Relaxed structures from a DFT study of the Σ21 (541)[-111] symmetric tilt grain boundary in fcc Au

They can include metastable forms and reference structures, such as a clean host or a free molecule. Learned potentials proposed many of the starting structures, and made any amorphous part.

One form of the boundary (Au80), relaxed in r2SCAN:
80
Lattice="7.1438 0 0 0 7.7162 0 0 0 26.0202" pbc="T T T"
Au 4.775 4.418 0.153
Au 2.355 6.062 0.437
Au 0 0 0.814
Au 4.789 1.655 1.19
Au 2.369 3.298 1.474
Au 7.108 4.995 1.73
Au 4.765 6.663 1.958
Au 2.413 0.578 2.52
Au 0.012 2.179 2.78
Au 4.736 3.857 3
Au 2.329 5.562 3.229
Au 0.097 7.252 3.878
Au 4.809 1.175 4.113
Au 2.342 2.798 4.371
Au 7.095 4.477 4.536
Au 4.751 6.178 4.667
Au 2.516 0.216 5.559
Au 7.128 1.684 5.788
Au 4.741 3.429 5.871
Au 2.336 5.191 5.964
Au 4.775 0.918 7.319
Au 2.354 2.513 7.319
Au 0.006 4.18 7.319
Au 4.874 5.917 7.319
Au 0.377 7.025 7.319
Au 2.336 5.191 8.673
Au 7.128 1.684 8.849
Au 4.741 3.429 8.766
Au 2.516 0.216 9.079
Au 4.751 6.178 9.97
Au 7.095 4.477 10.101
Au 2.342 2.798 10.266
Au 4.809 1.175 10.524
Au 0.097 7.252 10.759
Au 2.329 5.562 11.408
Au 4.736 3.857 11.638
Au 0.012 2.179 11.857
Au 2.413 0.578 12.117
Au 4.765 6.663 12.679
Au 7.108 4.995 12.908
Au 2.369 3.298 13.163
Au 4.789 1.655 13.448
Au 0 0 13.824
Au 2.355 6.062 14.2
Au 4.775 4.418 14.484
Au 0.036 2.722 14.74
Au 2.379 1.053 14.968
Au 4.731 7.139 15.53
Au 7.132 5.537 15.79
Au 2.408 3.859 16.01
Au 4.815 2.154 16.239
Au 7.047 0.464 16.888
Au 2.335 6.541 17.123
Au 4.802 4.919 17.381
Au 0.049 3.239 17.546
Au 2.393 1.538 17.677
Au 4.628 7.5 18.569
Au 0.016 6.032 18.798
Au 2.403 4.287 18.881
Au 4.808 2.526 18.974
Au 6.766 0.691 20.329
Au 2.27 1.799 20.329
Au 7.138 3.536 20.329
Au 4.79 5.203 20.329
Au 2.369 6.799 20.329
Au 4.808 2.526 21.684
Au 2.403 4.287 21.776
Au 0.016 6.032 21.859
Au 4.628 7.5 22.089
Au 2.393 1.538 22.98
Au 0.049 3.239 23.111
Au 4.802 4.919 23.277
Au 2.335 6.541 23.534
Au 7.047 0.464 23.769
Au 4.815 2.154 24.418
Au 2.408 3.859 24.648
Au 7.132 5.537 24.868
Au 4.731 7.139 25.127
Au 2.379 1.053 25.689
Au 0.036 2.722 25.918

One form of the boundary (Au80), relaxed in r2SCAN:
80
Lattice="7.1438 0 0 0 7.7162 0 0 0 26.0203" pbc="T T T"
Au 3.56 5.537 0.111
Au 1.159 7.138 0.371
Au 5.951 1.053 0.933
Au 3.608 2.721 1.162
Au 1.203 4.418 1.417
Au 5.927 6.062 1.701
Au 3.572 0 2.078
Au 1.217 1.655 2.454
Au 5.941 3.298 2.738
Au 3.536 4.995 2.993
Au 1.193 6.663 3.222
Au 5.985 0.578 3.785
Au 3.584 2.179 4.044
Au 1.164 3.857 4.264
Au 5.901 5.563 4.493
Au 3.669 7.252 5.142
Au 1.237 1.176 5.377
Au 5.914 2.798 5.635
Au 3.523 4.478 5.8
Au 1.179 6.178 5.931
Au 6.088 0.217 6.823
Au 3.557 1.685 7.052
Au 1.169 3.43 7.135
Au 5.907 5.191 7.228
Au 1.204 0.919 8.583
Au 5.926 2.514 8.583
Au 3.578 4.181 8.583
Au 1.302 5.918 8.583
Au 3.949 7.026 8.583
Au 5.907 5.191 9.937
Au 1.169 3.43 10.03
Au 3.557 1.685 10.113
Au 6.088 0.217 10.342
Au 1.179 6.178 11.234
Au 3.523 4.478 11.365
Au 5.914 2.798 11.53
Au 1.237 1.176 11.788
Au 3.669 7.252 12.023
Au 5.901 5.563 12.672
Au 1.164 3.857 12.902
Au 3.584 2.179 13.121
Au 5.985 0.578 13.381
Au 1.193 6.663 13.943
Au 3.536 4.995 14.172
Au 5.941 3.298 14.427
Au 1.217 1.655 14.711
Au 3.572 0 15.088
Au 5.927 6.062 15.464
Au 1.203 4.418 15.748
Au 3.608 2.721 16.004
Au 5.951 1.053 16.232
Au 1.159 7.138 16.795
Au 3.56 5.537 17.054
Au 5.98 3.859 17.274
Au 1.243 2.154 17.503
Au 3.475 0.464 18.152
Au 5.907 6.54 18.387
Au 1.23 4.918 18.645
Au 3.621 3.238 18.81
Au 5.965 1.538 18.941
Au 1.056 7.5 19.833
Au 5.975 4.286 20.145
Au 3.587 6.031 20.062
Au 1.236 2.525 20.238
Au 3.195 0.69 21.593
Au 5.842 1.798 21.593
Au 3.566 3.535 21.593
Au 1.218 5.202 21.593
Au 5.94 6.798 21.593
Au 1.236 2.525 22.948
Au 5.975 4.286 23.04
Au 3.587 6.031 23.124
Au 1.056 7.5 23.353
Au 5.965 1.538 24.244
Au 3.621 3.238 24.375
Au 1.23 4.918 24.541
Au 5.907 6.54 24.798
Au 3.475 0.464 25.033
Au 1.243 2.154 25.683
Au 5.98 3.859 25.912

One form of the boundary (Au168), relaxed in r2SCAN:
168
Lattice="7.1438 0 0 0 15.4324 0 0 0 27.4096" pbc="T T T"
Au 3.573 6.347 0.168
Au 3.633 14.084 0.232
Au 1.168 0.244 0.519
Au 1.189 8.024 0.493
Au 5.86 1.872 0.768
Au 3.457 3.576 1.031
Au 5.963 9.694 0.957
Au 1.149 5.274 1.226
Au 3.671 11.378 1.19
Au 1.282 12.998 1.622
Au 5.979 6.932 1.799
Au 5.975 14.578 1.888
Au 3.517 0.77 2.129
Au 3.574 8.552 2.115
Au 1.095 2.425 2.3
Au 5.868 4.166 2.487
Au 1.195 10.27 2.455
Au 6.091 11.947 3.039
Au 3.643 5.868 3.119
Au 3.651 13.544 3.259
Au 1.222 7.527 3.406
Au 1.161 15.115 3.517
Au 5.887 1.322 3.677
Au 3.506 3.096 3.805
Au 5.928 9.186 3.76
Au 1.164 4.79 3.916
Au 3.604 10.831 3.907
Au 1.358 12.561 4.744
Au 6.071 6.506 4.78
Au 5.959 14.021 5.004
Au 3.556 0.287 5.077
Au 1.172 1.989 5.135
Au 3.564 7.999 5.056
Au 5.932 3.757 5.205
Au 1.188 9.814 5.199
Au 5.955 1.051 6.56
Au 3.607 2.771 6.56
Au 1.326 4.484 6.56
Au 3.964 5.605 6.56
Au 1.213 7.205 6.56
Au 5.978 8.801 6.56
Au 3.718 10.486 6.56
Au 6.378 11.662 6.56
Au 3.62 13.219 6.56
Au 1.182 14.799 6.56
Au 5.932 3.757 7.914
Au 1.188 9.814 7.921
Au 3.556 0.287 8.042
Au 1.172 1.989 7.984
Au 3.564 7.999 8.063
Au 5.959 14.021 8.115
Au 6.071 6.506 8.34
Au 1.358 12.561 8.375
Au 1.164 4.79 9.203
Au 3.604 10.831 9.213
Au 3.506 3.096 9.314
Au 5.887 1.322 9.443
Au 5.928 9.186 9.36
Au 1.161 15.115 9.603
Au 1.222 7.527 9.714
Au 3.651 13.544 9.861
Au 3.643 5.868 10.001
Au 6.091 11.947 10.081
Au 5.868 4.166 10.633
Au 1.195 10.27 10.665
Au 1.095 2.425 10.82
Au 3.517 0.77 10.991
Au 3.574 8.552 11.005
Au 5.975 14.578 11.232
Au 5.979 6.932 11.321
Au 1.282 12.998 11.498
Au 1.149 5.274 11.894
Au 3.671 11.378 11.93
Au 3.457 3.576 12.089
Au 5.963 9.694 12.163
Au 5.86 1.872 12.351
Au 1.168 0.244 12.601
Au 1.189 8.024 12.627
Au 3.633 14.084 12.888
Au 3.573 6.347 12.952
Au 6.069 12.459 13.127
Au 5.877 4.644 13.39
Au 1.266 10.789 13.434
Au 1.075 2.974 13.698
Au 3.51 1.349 13.936
Au 3.571 9.085 13.873
Au 5.955 7.409 14.197
Au 5.976 15.188 14.224
Au 1.284 13.56 14.473
Au 1.18 5.738 14.662
Au 3.687 11.856 14.736
Au 3.472 4.054 14.894
Au 5.995 10.158 14.931
Au 5.862 2.435 15.327
Au 1.165 8.5 15.504
Au 1.169 0.854 15.592
Au 3.57 6.88 15.819
Au 3.627 14.662 15.833
Au 6.048 13.008 16.005
Au 5.949 5.162 16.16
Au 1.275 11.266 16.192
Au 1.053 3.485 16.744
Au 3.501 9.564 16.823
Au 3.493 1.889 16.963
Au 5.922 7.906 17.11
Au 5.983 0.318 17.222
Au 1.256 14.11 17.382
Au 1.216 6.246 17.465
Au 3.638 12.337 17.51
Au 3.539 4.601 17.612
Au 5.979 10.643 17.621
Au 5.785 2.872 18.449
Au 1.073 8.926 18.485
Au 1.185 1.412 18.709
Au 3.58 7.433 18.761
Au 5.971 13.443 18.84
Au 3.588 15.145 18.782
Au 5.956 5.618 18.903
Au 1.212 11.675 18.91
Au 5.962 0.633 20.265
Au 3.524 2.213 20.265
Au 0.766 3.77 20.265
Au 3.426 4.946 20.265
Au 1.166 6.631 20.265
Au 5.931 8.228 20.265
Au 3.18 9.828 20.265
Au 5.817 10.948 20.265
Au 3.536 12.661 20.265
Au 1.189 14.381 20.265
Au 5.956 5.618 21.626
Au 1.212 11.675 21.619
Au 5.971 13.443 21.689
Au 3.588 15.145 21.747
Au 1.185 1.412 21.82
Au 3.58 7.433 21.768
Au 1.073 8.926 22.045
Au 5.785 2.872 22.08
Au 3.539 4.601 22.917
Au 5.979 10.643 22.908
Au 3.638 12.337 23.019
Au 1.216 6.246 23.064
Au 1.256 14.11 23.147
Au 5.983 0.318 23.307
Au 5.922 7.906 23.419
Au 3.493 1.889 23.566
Au 3.501 9.564 23.706
Au 1.053 3.485 23.786
Au 1.275 11.266 24.338
Au 5.949 5.162 24.369
Au 6.048 13.008 24.524
Au 3.57 6.88 24.71
Au 3.627 14.662 24.696
Au 1.169 0.854 24.937
Au 1.165 8.5 25.026
Au 5.862 2.435 25.202
Au 3.472 4.054 25.635
Au 5.995 10.158 25.599
Au 3.687 11.856 25.793
Au 1.18 5.738 25.868
Au 1.284 13.56 26.056
Au 5.955 7.409 26.332
Au 5.976 15.188 26.305
Au 3.51 1.349 26.593
Au 3.571 9.085 26.656
Au 1.075 2.974 26.832
Au 5.877 4.644 27.139
Au 1.266 10.789 27.095
Au 6.069 12.459 27.403

One form of the boundary (Au160), relaxed in r2SCAN:
160
Lattice="7.1438 0 0 0 15.4324 0 0 0 26.0966" pbc="T T T"
Au 4.824 4.235 0.121
Au 2.285 13.463 0.138
Au 2.463 5.891 0.343
Au 7.129 15.166 0.519
Au 0.048 7.485 0.752
Au 4.731 9.056 1.003
Au 4.865 1.431 1.119
Au 2.299 10.682 1.215
Au 2.46 3.066 1.384
Au 7.033 12.328 1.442
Au 0.048 4.789 1.618
Au 4.66 14.065 1.622
Au 4.922 6.477 2.207
Au 2.434 8.074 2.4
Au 2.519 0.351 2.488
Au 7.074 9.635 2.633
Au 0.103 2.015 2.695
Au 4.654 11.251 2.812
Au 4.82 3.725 2.942
Au 2.288 12.982 2.939
Au 2.461 5.384 3.075
Au 7.105 14.678 3.125
Au 0.177 7.128 3.907
Au 4.937 1.031 4.085
Au 4.732 8.574 4.145
Au 2.304 10.26 4.221
Au 2.463 2.599 4.272
Au 7.057 11.929 4.301
Au 0.072 4.392 4.371
Au 4.668 13.698 4.367
Au 2.709 0.13 5.734
Au 0.107 1.752 5.734
Au 4.877 3.426 5.734
Au 2.595 5.104 5.734
Au 5.235 6.267 5.734
Au 2.405 7.819 5.734
Au 7.073 9.346 5.734
Au 4.685 11.011 5.734
Au 2.338 12.733 5.734
Au 0.052 14.436 5.734
Au 0.072 4.392 7.096
Au 4.668 13.698 7.101
Au 2.463 2.599 7.195
Au 2.304 10.26 7.247
Au 7.057 11.929 7.166
Au 4.732 8.574 7.323
Au 4.937 1.031 7.382
Au 0.177 7.128 7.56
Au 7.105 14.678 8.343
Au 2.461 5.384 8.392
Au 4.82 3.725 8.526
Au 2.288 12.982 8.528
Au 4.654 11.251 8.655
Au 0.103 2.015 8.772
Au 7.074 9.635 8.834
Au 2.519 0.351 8.979
Au 2.434 8.074 9.068
Au 4.922 6.477 9.261
Au 0.048 4.789 9.85
Au 4.66 14.065 9.845
Au 7.033 12.328 10.025
Au 2.46 3.066 10.083
Au 4.865 1.431 10.348
Au 2.299 10.682 10.252
Au 4.731 9.056 10.464
Au 0.048 7.485 10.715
Au 7.129 15.166 10.948
Au 2.463 5.891 11.124
Au 4.824 4.235 11.346
Au 2.285 13.463 11.329
Au 4.664 11.775 11.578
Au 0.09 2.536 11.655
Au 7.075 10.117 11.831
Au 2.467 0.835 11.89
Au 2.333 8.522 12.146
Au 4.811 6.911 12.37
Au 4.677 14.597 12.626
Au 0.069 5.315 12.685
Au 2.479 3.658 12.938
Au 7.054 12.896 12.86
Au 4.859 1.969 13.187
Au 2.32 11.198 13.169
Au 4.681 9.541 13.391
Au 0.015 0.267 13.567
Au 7.096 7.948 13.8
Au 2.413 6.376 14.051
Au 2.279 14.002 14.167
Au 4.845 4.751 14.264
Au 4.684 12.367 14.432
Au 0.111 3.105 14.49
Au 2.484 1.368 14.67
Au 7.096 10.644 14.666
Au 2.222 8.956 15.255
Au 4.71 7.358 15.448
Au 4.625 15.081 15.537
Au 0.07 5.797 15.682
Au 7.041 13.418 15.744
Au 2.489 4.182 15.861
Au 4.856 2.451 15.988
Au 2.324 11.707 15.99
Au 4.683 10.049 16.123
Au 0.039 0.755 16.173
Au 6.967 8.304 16.955
Au 2.206 14.401 17.134
Au 2.412 6.859 17.193
Au 0.087 3.503 17.35
Au 4.84 5.172 17.269
Au 4.681 12.833 17.321
Au 2.476 1.734 17.415
Au 7.071 11.04 17.42
Au 7.092 0.997 18.782
Au 4.806 2.699 18.782
Au 2.458 4.421 18.782
Au 0.071 6.086 18.782
Au 4.739 7.614 18.782
Au 1.909 9.165 18.782
Au 4.548 10.329 18.782
Au 2.267 12.006 18.782
Au 7.037 13.68 18.782
Au 4.435 15.303 18.782
Au 2.476 1.734 20.149
Au 7.071 11.04 20.144
Au 0.087 3.503 20.214
Au 4.681 12.833 20.243
Au 4.84 5.172 20.295
Au 2.412 6.859 20.371
Au 2.206 14.401 20.43
Au 6.967 8.304 20.609
Au 0.039 0.755 21.391
Au 4.683 10.049 21.441
Au 4.856 2.451 21.576
Au 2.324 11.707 21.574
Au 2.489 4.182 21.703
Au 7.041 13.418 21.82
Au 0.07 5.797 21.882
Au 4.625 15.081 22.027
Au 4.71 7.358 22.116
Au 2.222 8.956 22.309
Au 2.484 1.368 22.894
Au 7.096 10.644 22.898
Au 0.111 3.105 23.074
Au 4.684 12.367 23.132
Au 4.845 4.751 23.3
Au 2.279 14.002 23.396
Au 2.413 6.376 23.513
Au 7.096 7.948 23.763
Au 0.015 0.267 23.997
Au 4.681 9.541 24.172
Au 4.859 1.969 24.377
Au 2.32 11.198 24.395
Au 2.479 3.658 24.626
Au 7.054 12.896 24.703
Au 0.069 5.315 24.879
Au 4.677 14.597 24.938
Au 4.811 6.911 25.194
Au 2.333 8.522 25.418
Au 2.467 0.835 25.674
Au 7.075 10.117 25.733
Au 0.09 2.536 25.909
Au 4.664 11.775 25.986

One form of the boundary (Au160), relaxed in r2SCAN:
160
Lattice="7.1438 7.7162 0 -7.1438 7.7162 0 0 0 26.1151" pbc="T T T"
Au -4.751 5.778 0.131
Au 2.354 5.805 0.076
Au 0.02 15.167 0.379
Au 0.054 7.431 0.599
Au 4.788 9.106 0.834
Au -2.305 9.026 0.919
Au 2.392 10.692 1.129
Au 2.385 2.993 1.157
Au -0.011 12.314 1.345
Au -0.049 4.721 1.414
Au 4.732 6.352 1.535
Au -2.267 6.395 2.008
Au 2.476 8.032 2.217
Au -4.624 8.048 2.316
Au 0.01 1.988 2.487
Au 0.071 9.57 2.511
Au -2.426 3.642 2.738
Au -2.382 11.222 2.701
Au 2.332 5.284 2.839
Au -4.739 5.297 2.882
Au 0.005 14.674 2.992
Au -2.19 8.541 3.936
Au 4.838 8.678 3.863
Au 0.37 7.099 3.954
Au 2.348 2.583 4.087
Au 2.41 10.239 4.111
Au -0.095 4.343 4.186
Au 4.741 5.924 4.239
Au 0.043 11.881 4.167
Au -4.48 7.836 5.434
Au -0.014 1.675 5.579
Au -2.369 3.328 5.584
Au -4.551 5.083 5.592
Au 2.318 5.067 5.573
Au -1.911 6.228 5.57
Au 0.067 9.341 5.642
Au -2.381 10.973 5.574
Au 0.135 14.351 5.585
Au 2.667 7.827 5.685
Au 4.73 5.96 6.923
Au -0.073 4.326 6.955
Au -4.789 10.238 7.038
Au 0.014 11.917 7.011
Au 2.408 10.304 7.1
Au -2.319 8.558 7.194
Au 0.191 7.081 7.404
Au 4.852 8.718 7.352
Au -0.005 14.699 8.174
Au -4.754 5.331 8.295
Au 2.323 5.319 8.302
Au -2.421 3.686 8.433
Au -2.421 11.256 8.452
Au 0.019 2.017 8.685
Au 0.019 9.622 8.665
Au -4.655 8.071 8.9
Au 2.438 8.072 8.947
Au -2.284 6.441 9.148
Au 4.708 6.402 9.632
Au -0.057 4.767 9.736
Au -0.038 12.355 9.828
Au 2.367 3.041 9.999
Au 2.373 10.732 10.051
Au -2.334 9.072 10.254
Au 4.763 9.152 10.342
Au 0.029 7.476 10.578
Au -0.007 15.22 10.785
Au -4.771 5.828 11.042
Au 2.333 5.851 11.081
Au -2.417 4.21 11.283
Au -2.409 11.835 11.336
Au -0.005 2.556 11.588
Au 0.015 10.151 11.629
Au -4.724 8.569 11.82
Au 2.355 8.558 12
Au -2.379 6.918 12.23
Au 4.696 6.916 12.419
Au -0.037 5.328 12.596
Au -0.019 12.935 12.634
Au 2.382 3.649 12.882
Au 2.402 11.276 12.938
Au -2.354 9.627 13.134
Au 4.751 9.654 13.189
Au -0.02 0.266 13.437
Au -0.054 8.002 13.657
Au -4.788 6.326 13.892
Au 2.305 6.406 13.977
Au -2.392 4.741 14.186
Au -2.385 12.439 14.214
Au 0.011 3.118 14.403
Au 0.049 10.711 14.472
Au -4.732 9.081 14.592
Au 2.267 9.037 15.066
Au -2.476 7.4 15.274
Au 4.624 7.384 15.374
Au -0.01 13.444 15.545
Au -0.071 5.863 15.569
Au 2.382 4.21 15.759
Au 2.426 11.791 15.795
Au -2.332 10.148 15.896
Au 4.739 10.136 15.94
Au -0.005 0.759 16.05
Au -4.838 6.754 16.921
Au 2.19 6.891 16.993
Au -0.37 8.333 17.012
Au -2.348 12.85 17.144
Au -0.043 3.551 17.225
Au -2.41 5.194 17.168
Au 0.095 11.089 17.244
Au -4.741 9.509 17.296
Au 4.48 7.596 18.492
Au -0.135 1.082 18.642
Au 2.381 4.46 18.631
Au 1.911 9.204 18.628
Au 4.551 10.35 18.65
Au -2.318 10.365 18.63
Au 2.369 12.104 18.642
Au 0.014 13.757 18.636
Au -0.067 6.091 18.699
Au -2.667 7.605 18.743
Au -4.73 9.472 19.981
Au 0.073 11.107 20.012
Au -0.014 3.515 20.068
Au 4.789 5.195 20.096
Au -2.408 5.128 20.157
Au 2.319 6.875 20.252
Au -4.852 6.714 20.409
Au -0.191 8.352 20.462
Au 0.005 0.733 21.232
Au -2.323 10.113 21.36
Au 4.754 10.102 21.353
Au 2.421 4.177 21.51
Au 2.421 11.746 21.49
Au -0.019 5.81 21.723
Au -0.019 13.415 21.743
Au -2.438 7.361 22.005
Au 4.655 7.361 21.958
Au 2.284 8.991 22.206
Au -4.708 9.03 22.69
Au 0.057 10.665 22.793
Au 0.038 3.077 22.886
Au -2.373 4.7 23.109
Au -2.367 12.392 23.057
Au 2.334 6.36 23.311
Au -4.763 6.28 23.4
Au -0.029 7.957 23.636
Au 0.007 0.212 23.843
Au -2.333 9.581 24.139
Au 4.771 9.604 24.099
Au 2.417 11.222 24.341
Au 2.409 3.597 24.393
Au 0.005 12.876 24.645
Au -0.015 5.281 24.686
Au 4.724 6.863 24.877
Au -2.355 6.875 25.058
Au 2.379 8.514 25.288
Au -4.696 8.516 25.477
Au 0.019 2.498 25.692
Au 0.037 10.105 25.653
Au -2.382 11.783 25.94
Au -2.402 4.157 25.996

The cleaved cell (Au80), relaxed in r2SCAN:
80
Lattice="7.1438 0 0 0 7.7162 0 0 0 39.02" pbc="T T F"
Au 4.959 1.657 7.035
Au 0.123 0.047 7.277
Au 2.396 6.1 7.557
Au 4.722 4.338 7.76
Au 0.107 2.79 7.976
Au 2.478 1.159 8.208
Au 4.796 7.058 8.568
Au 7.122 5.439 8.872
Au 2.348 3.823 9.229
Au 4.706 2.19 9.748
Au 7.096 0.531 10.041
Au 2.34 6.631 10.325
Au 4.729 4.988 10.593
Au 7.106 3.323 10.895
Au 2.314 1.664 11.217
Au 4.717 7.713 11.558
Au 7.106 6.043 11.868
Au 2.335 4.397 12.15
Au 4.72 2.775 12.527
Au 7.105 1.127 12.856
Au 2.345 7.186 13.144
Au 4.724 5.523 13.442
Au 7.075 3.863 13.812
Au 2.337 2.212 14.102
Au 4.751 0.585 14.425
Au 7.134 6.61 14.725
Au 2.317 4.928 14.966
Au 4.69 3.307 15.432
Au 7.106 1.705 15.745
Au 2.378 0.046 15.98
Au 4.757 6.051 16.227
Au 7.004 4.376 16.816
Au 2.306 2.741 17.05
Au 4.769 1.134 17.335
Au 0.004 7.151 17.531
Au 2.333 5.449 17.674
Au 4.598 3.734 18.5
Au 7.12 2.255 18.738
Au 2.364 0.534 18.836
Au 4.754 6.482 18.954
Au 6.739 4.656 20.235
Au 4.756 1.467 20.297
Au 2.341 3.073 20.26
Au 2.223 5.795 20.312
Au 7.094 7.516 20.306
Au 2.385 0.573 21.74
Au 4.78 6.512 21.663
Au 0.016 2.307 21.818
Au 4.63 3.764 22.048
Au 2.392 5.503 22.947
Au 0.053 7.195 23.072
Au 4.819 1.187 23.252
Au 2.359 2.791 23.539
Au 7.052 4.411 23.758
Au 4.82 6.105 24.396
Au 2.44 0.107 24.624
Au 0.025 1.759 24.846
Au 4.756 3.365 25.146
Au 2.382 4.987 25.636
Au 0.058 6.669 25.861
Au 4.823 0.656 26.159
Au 2.409 2.274 26.485
Au 0.001 3.9 26.794
Au 4.8 5.539 27.18
Au 2.427 7.22 27.466
Au 0.023 1.18 27.766
Au 4.807 2.83 28.103
Au 2.409 4.482 28.435
Au 0.045 6.135 28.665
Au 4.814 0.05 28.971
Au 2.407 1.691 29.27
Au 0.049 3.323 29.773
Au 4.826 4.942 30.14
Au 2.509 6.565 30.449
Au 0.187 0.666 30.804
Au 4.953 2.295 31.029
Au 2.428 3.841 31.253
Au 0.105 5.61 31.431
Au 4.977 7.271 31.734
Au 2.668 1.164 31.985

The cleaved cell (Au80), relaxed in r2SCAN:
80
Lattice="7.1438 0 0 0 7.7162 0 0 0 39.02" pbc="T T F"
Au 4.893 6.666 6.684
Au 0.021 5.085 6.968
Au 4.917 1.587 7.45
Au 0.177 0.084 7.583
Au 2.443 6.108 7.898
Au 4.683 4.269 8.102
Au 0.097 2.773 8.448
Au 2.435 1.182 8.75
Au 4.73 7.168 9.373
Au 2.379 3.876 9.714
Au 0.021 5.539 9.666
Au 4.741 2.279 10.193
Au 0.019 0.623 10.469
Au 2.365 6.658 10.847
Au 4.731 4.973 11.126
Au 7.143 3.322 11.434
Au 2.371 1.706 11.73
Au 4.774 0.071 12.107
Au 7.129 6.113 12.427
Au 2.347 4.43 12.677
Au 4.746 2.815 13.05
Au 0.01 1.169 13.371
Au 2.388 7.227 13.665
Au 4.748 5.555 13.97
Au 7.095 3.9 14.349
Au 2.364 2.254 14.629
Au 4.786 0.635 14.945
Au 0.024 6.652 15.247
Au 2.346 4.968 15.484
Au 4.713 3.347 15.978
Au 7.129 1.752 16.278
Au 2.403 0.094 16.505
Au 4.785 6.098 16.747
Au 7.014 4.41 17.375
Au 2.322 2.782 17.584
Au 4.789 1.17 17.861
Au 0.022 7.191 18.042
Au 2.357 5.492 18.176
Au 4.604 3.763 19.048
Au 7.134 2.292 19.292
Au 2.369 0.57 19.365
Au 4.765 6.508 19.474
Au 4.751 1.485 20.821
Au 2.342 3.092 20.836
Au 6.736 4.667 20.828
Au 2.219 5.813 20.811
Au 7.089 7.531 20.818
Au 4.773 6.501 22.182
Au 2.378 0.566 22.26
Au 0.002 2.289 22.361
Au 4.621 3.752 22.611
Au 2.372 5.481 23.446
Au 0.037 7.179 23.594
Au 4.8 1.16 23.788
Au 2.342 2.772 24.082
Au 7.042 4.404 24.289
Au 4.8 6.092 24.915
Au 2.411 0.079 25.126
Au 7.13 1.732 25.373
Au 4.748 3.349 25.669
Au 2.372 4.977 26.138
Au 0.035 6.631 26.406
Au 4.776 0.609 26.718
Au 2.376 2.254 26.966
Au 7.117 3.905 27.316
Au 4.802 5.581 27.72
Au 2.405 7.189 27.975
Au 7.128 1.134 28.234
Au 4.81 2.806 28.552
Au 2.352 4.477 28.901
Au 0.011 6.096 29.382
Au 2.43 1.681 29.688
Au 4.81 7.703 29.736
Au 0.061 3.429 30.342
Au 4.851 5.018 30.593
Au 2.395 6.527 30.918
Au 0.107 0.659 31.08
Au 4.935 2.267 31.405
Au 2.568 3.837 31.63
Au 2.566 1.161 32.336
